Relaxed surfaces of PbCdAl7Ga7As16 (C2)

Miller indices refer to the conventional cell with roughly a = 16.3 Å, b = 11.5 Å, c = 8.1 Å, beta = 89.9°. A slab's termination, or an adsorbate's site, needn't be the most stable one. Unless it was free, the lattice is the bulk crystal's, which may come from another functional.

A (100) slab (14 Al, 32 As, 2 Cd, 14 Ga and 2 Pb atoms), relaxed in r2SCAN with the first 31 atoms held:
64
Lattice="8.1099 0 0 0 11.4662 0 0 0 28.6801" pbc="T T F"
Al 2.037 8.625 11.239
Ga 6.061 8.631 11.23
As 4.045 9.988 11.194
Al 2.04 2.856 11.329
Ga 6.059 2.851 11.325
As 4.048 4.306 11.334
As 8.108 10.026 11.367
Cd 4.048 0 13.348
Al 8.103 0.066 13.348
As 1.939 1.517 13.345
Ga 4.048 5.697 13.348
Pb 8.103 5.737 13.348
As 5.923 7.307 13.343
As 6.157 1.517 13.35
As 2.173 7.307 13.352
As 8.098 10.026 15.328
Ga 2.037 2.851 15.37
Al 6.056 2.856 15.367
As 4.048 4.306 15.362
Ga 2.035 8.631 15.466
Al 6.059 8.625 15.456
As 4.051 9.988 15.502
As 8.101 4.234 15.585
Ga 8.098 0.03 17.299
As 2.02 1.412 17.39
As 6.067 1.414 17.378
Al 4.045 5.714 17.377
As 2.022 7.147 17.435
As 6.069 7.145 17.423
Al 4.044 11.447 17.437
Ga 8.101 5.764 17.515
As 0.001 4.369 7.049
As 4.05 10.168 7.018
As 4.05 4.394 7.149
As 0 10.196 7.135
Ga 2.038 9.009 7.737
Al 6.066 9.018 7.745
Ga 2.017 3.22 7.788
Al 6.087 3.231 7.795
Ga 8.105 5.743 9.097
Al 4.05 5.683 9.247
Al 4.053 11.385 9.175
As 2.039 1.363 9.347
As 6.066 1.361 9.328
As 2.024 7.12 9.281
As 6.075 7.12 9.262
Ga 8.107 11.416 9.294
As 8.105 4.251 11.088
As 8.094 9.882 19.16
Al 2.025 2.882 19.398
Ga 6.064 2.889 19.384
As 4.04 4.253 19.357
As 4.036 9.981 19.423
As 8.101 4.312 19.517
Al 2.023 8.505 19.545
Ga 6.052 8.503 19.541
Ga 4.038 0.368 20.931
Pb 8.082 0.286 21.043
Al 8.089 6.283 21.04
Cd 4.048 6.164 21.137
As 2.145 1.701 21.626
As 5.922 1.715 21.63
As 1.904 7.481 21.718
As 6.172 7.502 21.736

A (100) slab (14 Al, 32 As, 2 Cd, 14 Ga and 2 Pb atoms), relaxed in r2SCAN with the first 32 atoms held:
64
Lattice="8.1099 0 0 0 11.4662 0 0 0 28.9424" pbc="T T F"
Pb 8.096 0.004 11.377
As 2.166 1.574 11.381
As 5.916 1.574 11.372
Cd 4.041 5.733 11.377
Al 8.096 5.799 11.377
As 1.932 7.25 11.374
As 6.15 7.25 11.379
Ga 4.041 11.43 11.377
As 8.091 4.293 13.357
Ga 2.03 8.584 13.399
Al 6.049 8.589 13.396
As 4.041 10.039 13.391
Ga 2.028 2.898 13.495
Al 6.052 2.892 13.485
As 4.044 4.255 13.531
As 8.094 9.967 13.614
Ga 8.091 5.764 15.328
As 2.013 7.145 15.419
As 6.06 7.147 15.407
Al 4.038 11.447 15.406
Ga 8.094 0.03 15.544
As 2.015 1.414 15.464
As 6.062 1.412 15.452
Al 4.037 5.714 15.466
As 8.091 4.234 17.257
As 4.031 9.988 17.341
Al 2.023 8.625 17.386
Ga 6.047 8.631 17.377
Al 2.026 2.856 17.476
Ga 6.044 2.851 17.472
As 4.033 4.306 17.481
As 8.094 10.026 17.515
As 2.015 1.546 7.129
As 6.066 1.567 7.108
As 2.015 7.293 7.182
As 6.067 7.31 7.164
Ga 8.086 0.407 7.712
Al 4.048 0.398 7.82
Al 4.047 6.11 7.812
Ga 8.089 6.134 7.832
Al 2.018 2.853 9.211
Ga 6.068 2.866 9.208
As 4.038 4.199 9.224
As 8.098 9.933 9.156
Al 2.029 8.54 9.302
Ga 6.058 8.542 9.307
As 8.101 4.271 9.393
As 4.042 9.995 9.361
As 1.96 1.454 19.47
As 6.113 1.46 19.484
Pb 8.095 5.748 19.531
As 2.183 7.29 19.468
As 5.892 7.286 19.46
Al 8.087 0.031 19.562
Ga 4.038 5.643 19.562
Cd 4.04 11.324 19.671
Ga 1.999 3.237 21.067
Al 6.062 3.251 21.067
Al 6.012 9.061 21.148
Ga 2.062 9.065 21.17
As 4.026 4.453 21.717
As 8.09 10.213 21.681
As 8.09 4.387 21.892
As 4.036 10.065 22.059

A (001) slab (14 Al, 32 As, 2 Cd, 14 Ga and 2 Pb atoms), relaxed in r2SCAN with the first 32 atoms held:
64
Lattice="9.9384 0 0 3.3239 9.366 0 0 0 28.6972" pbc="T T F"
As 4.23 8.079 11.194
As 4.145 1.199 11.343
Ga 6.625 1.189 11.328
Al 9.929 3.516 11.329
Ga 3.267 5.778 11.33
As 10.741 5.854 11.341
Al 6.716 8.221 11.331
As 7.51 3.446 11.428
Ga 3.421 2.379 13.375
As 0.963 2.515 13.374
Al 6.669 4.629 13.374
As 4.183 4.717 13.377
Ga 9.876 6.938 13.372
As 7.418 7.002 13.37
As 10.57 9.3 13.374
Pb 3.326 9.363 13.374
As 7.503 3.442 15.32
As 4.153 1.202 15.407
Al 6.628 1.184 15.419
Ga 9.926 3.52 15.42
Al 3.269 5.786 15.416
As 10.746 5.861 15.404
Ga 6.725 8.22 15.418
As 4.234 8.082 15.554
As 7.467 0.002 17.427
Ga 9.914 0.028 17.429
Al 3.277 2.338 17.429
As 10.757 2.326 17.431
As 4.016 4.646 17.424
Cd 6.628 4.681 17.429
As 7.535 7.131 17.434
Al 9.957 7.055 17.428
As 7.517 3.448 6.777
As 4.077 1.328 7.147
As 10.658 5.974 7.148
As 4.094 8.292 7.164
Al 6.458 1.509 7.719
Ga 9.694 3.786 7.71
Al 3.034 6.18 7.835
Ga 6.44 8.578 7.829
Cd 6.73 4.548 9.092
Ga 9.933 0.014 9.22
Al 3.302 2.334 9.252
As 4.099 4.633 9.339
Al 9.964 7.04 9.251
As 0.836 2.316 9.364
As 7.527 7.056 9.353
As 10.804 9.36 9.354
As 4.238 8.053 19.309
As 4.157 1.154 19.435
As 10.764 5.82 19.431
Ga 6.639 1.129 19.483
Al 9.968 3.473 19.493
Ga 3.297 5.753 19.468
Al 6.722 8.166 19.482
As 7.54 3.386 19.598
Al 6.407 4.973 20.949
Ga 3.207 2.714 20.993
Ga 9.627 7.247 20.99
Pb 9.754 0.234 21.18
As 4.079 4.857 21.639
As 7.317 7.119 21.632
As 7.135 0.043 21.713
As 10.826 2.632 21.707

A (221) slab (21 Al, 48 As, 3 Cd, 21 Ga and 3 Pb atoms), relaxed in r2SCAN with the first 32 atoms held:
96
Lattice="9.9384 0 0 3.3124 18.7258 0 0 0 24.8099" pbc="T T F"
As 7.572 3.599 11.266
As 0.815 1.182 11.392
Ga 3.295 1.164 11.393
Ga 10.03 3.532 11.385
As 4.173 5.748 11.437
Ga 6.597 5.873 11.419
Cd 3.299 8.194 11.417
As 10.625 8.172 11.445
As 7.405 10.529 11.415
As 4.082 12.861 11.435
Ga 3.389 15.243 11.403
As 7.456 17.557 11.412
Ga 9.903 17.571 11.391
Ga 9.87 10.482 11.475
Ga 6.541 12.83 11.491
As 10.837 15.292 11.59
Al 0.062 0.001 13.416
Pb 6.611 2.34 13.448
Al 3.298 4.705 13.441
As 10.762 4.703 13.42
Al 9.886 7.023 13.447
Al 6.594 9.35 13.434
As 10.786 11.725 13.417
As 7.411 14.052 13.44
As 4.2 16.445 13.354
Al 6.622 16.402 13.417
As 3.916 2.309 13.502
As 7.427 7.019 13.458
As 4.174 9.401 13.544
Al 3.334 11.678 13.492
Al 9.872 14.025 13.51
As 10.827 18.537 13.471
As 10.855 15.225 7.037
As 0.488 1.062 7.108
As 7.461 17.18 7.098
As 7.317 3.453 7.244
As 10.685 8.018 7.247
As 7.416 10.434 7.175
As 4.062 12.808 7.179
As 4.007 5.736 7.254
Cd 3.021 0.762 7.663
Ga 9.715 10.134 7.841
Ga 6.376 12.516 7.849
Ga 3.216 14.973 7.829
Ga 9.722 17.266 7.819
Ga 9.645 3.177 7.879
Ga 6.31 5.541 7.913
Ga 3.086 7.876 7.914
Al 9.921 0.096 9.276
Al 6.572 2.352 9.314
Al 6.649 9.397 9.295
As 4.22 9.466 9.291
Al 3.395 11.746 9.306
Pb 9.961 14.062 9.322
Al 6.683 16.481 9.286
As 7.456 0.032 9.438
As 4.148 2.336 9.433
Al 3.362 4.643 9.383
As 0.871 4.722 9.394
Al 9.909 7.03 9.38
As 7.441 7.066 9.421
As 10.865 11.533 9.449
As 4.196 16.493 9.41
As 7.266 14.071 9.48
As 7.571 10.661 15.305
As 10.783 8.227 15.445
As 0.799 1.177 15.466
Ga 10.03 3.545 15.498
As 4.15 5.883 15.475
Ga 6.616 5.9 15.495
Ga 3.33 8.233 15.518
Ga 10.03 10.601 15.5
As 4.15 12.867 15.486
Ga 6.598 12.947 15.531
As 10.69 15.206 15.506
As 7.408 17.552 15.462
Ga 3.269 1.137 15.594
Ga 9.873 17.51 15.57
As 7.543 3.61 15.683
Cd 3.393 15.395 15.695
Al 3.124 4.327 17.015
Al 9.807 6.656 16.993
Al 3.014 11.423 17.019
Al 9.577 13.73 17.031
Al 6.382 1.961 17.063
Al 6.331 16.114 17.123
Al 13.047 18.402 17.112
Pb 6.431 9.139 17.189
As 4.059 2.204 17.686
As 0.803 4.536 17.664
As 7.462 6.73 17.719
As 10.622 11.601 17.666
As 7.258 13.916 17.7
As 10.671 18.574 17.653
As 3.822 9.227 17.789
As 4.155 16.474 18.043
